Relaxed structures from a DFT study of gaseous MoCl3(NEtMe); name: trichloro(ethylmethylamido)molybdenum

They can include metastable forms and fragments. An ion may have rearranged or come apart. Learned potentials proposed many of the starting structures.

The neutral form of MoCl3(NEtMe) (3 C, 3 Cl, 8 H, 1 Mo and 1 N atoms, triplet), relaxed in ωB97X-D3(BJ):
16
pbc="F F F"
Mo -1.41 -0.664 0.634
Cl -3.025 -0.484 -0.959
Cl -2.478 0.368 2.344
Cl -0.838 -2.61 1.665
C 0.463 -1.119 -1.501
C 0.992 0.068 -0.703
N 0.057 0.459 0.354
C 0.444 1.655 1.09
H 0.237 -1.987 -0.851
H 1.224 -1.477 -2.208
H -0.433 -0.854 -2.083
H 1.963 -0.18 -0.239
H 1.155 0.932 -1.372
H -0.288 1.871 1.874
H 0.503 2.516 0.403
H 1.435 1.507 1.552

The cation of MoCl3(NEtMe) (3 C, 3 Cl, 8 H, 1 Mo and 1 N atoms, charge +1, doublet), relaxed in ωB97X-D3(BJ):
16
pbc="F F F"
Mo 0.08 1.579 -1.322
Cl -0.525 3.367 -0.2
Cl -0.95 1.538 -3.24
Cl 2.232 1.298 -1.659
C 1.157 -1.102 1.184
C 0.306 0.152 1.033
N -0.419 0.193 -0.257
C -1.437 -0.829 -0.501
H 1.734 -1.032 2.117
H 1.865 -1.202 0.348
H 0.538 -2.009 1.242
H 0.942 1.054 1.093
H -0.451 0.252 1.829
H -1.971 -0.616 -1.435
H -0.955 -1.815 -0.572
H -2.148 -0.829 0.34

The anion of MoCl3(NEtMe) (3 C, 3 Cl, 8 H, 1 Mo and 1 N atoms, charge -1, quartet), relaxed in ωB97X-D3(BJ):
16
pbc="F F F"
Mo -1.977 -0.361 0.476
Cl -2.6 -0.005 -1.826
Cl -2.548 0.034 2.783
Cl -2.31 -2.686 0.485
C 1.111 -0.516 -1.443
C 0.472 0.75 -0.87
N -0.249 0.517 0.382
C 0.639 0.521 1.537
H 1.809 -0.981 -0.727
H 1.67 -0.291 -2.368
H 0.326 -1.25 -1.683
H 1.251 1.517 -0.687
H -0.229 1.163 -1.608
H 0.067 0.333 2.454
H 1.138 1.505 1.636
H 1.431 -0.25 1.46

The neutral form of MoCl2(NEtMe) (3 C, 2 Cl, 8 H, 1 Mo and 1 N atoms, quartet), relaxed in ωB97X-D3(BJ):
15
pbc="F F F"
Mo -0.556 0.719 1.675
Cl -2.018 -0.614 2.83
Cl -0.168 2.966 1.891
C -1.344 0.373 -1.297
C 0.011 -0.277 -1.053
N 0.441 -0.146 0.336
C 1.735 -0.747 0.626
H -1.315 1.453 -1.08
H -2.129 -0.093 -0.678
H -1.64 0.255 -2.351
H -0.03 -1.351 -1.311
H 0.776 0.182 -1.706
H 1.992 -0.608 1.687
H 2.528 -0.281 0.016
H 1.719 -1.831 0.415

The cation of MoCl2(NEtMe) (3 C, 2 Cl, 8 H, 1 Mo and 1 N atoms, charge +1, triplet), relaxed in ωB97X-D3(BJ):
15
pbc="F F F"
Mo -0.879 0.625 1.321
Cl -1.115 -0.133 3.369
Cl -0.192 2.733 1.238
C -1.354 0.38 -1.263
C 0.053 -0.198 -1.106
N 0.344 -0.306 0.327
C 1.61 -0.899 0.743
H -1.497 1.356 -0.733
H -2.141 -0.34 -0.983
H -1.548 0.674 -2.305
H 0.118 -1.196 -1.568
H 0.811 0.454 -1.572
H 1.689 -0.884 1.837
H 2.443 -0.326 0.305
H 1.658 -1.941 0.388

The anion of MoCl2(NEtMe) (3 C, 2 Cl, 8 H, 1 Mo and 1 N atoms, charge -1, quintet), relaxed in ωB97X-D3(BJ):
15
pbc="F F F"
Mo -1.76 -1.137 1.018
Cl -1.22 -2.226 3.12
Cl -3.189 -0.807 -0.915
C 0.435 0.164 -1.764
C -0.173 0.914 -0.571
N -0.248 0.147 0.655
C 1.025 0.014 1.327
H 0.492 0.811 -2.659
H 1.454 -0.195 -1.541
H -0.194 -0.707 -2.01
H 0.418 1.84 -0.389
H -1.189 1.239 -0.85
H 0.894 -0.522 2.279
H 1.791 -0.544 0.742
H 1.465 1.01 1.557
